Relaxed surfaces of SBCl (P-3m1)

Miller indices refer to the conventional cell with roughly a = 3.2 Å, c = 11.8 Å. A slab's termination, or an adsorbate's site, needn't be the most stable one. Unless it was free, the lattice is the bulk crystal's, which may come from another functional.

A (0001) slab (2 B, 2 Cl and 2 S atoms), relaxed in r2SCAN+D4:
6
Lattice="3.1588 0 0 -1.5794 2.7356 0 0 0 21.7863" pbc="T T F"
S 0 1.824 6.8
B 1.579 0.912 7.632
Cl 1.579 0.912 9.384
Cl 0 1.824 12.402
B 0 1.824 14.154
S 1.579 0.912 14.986
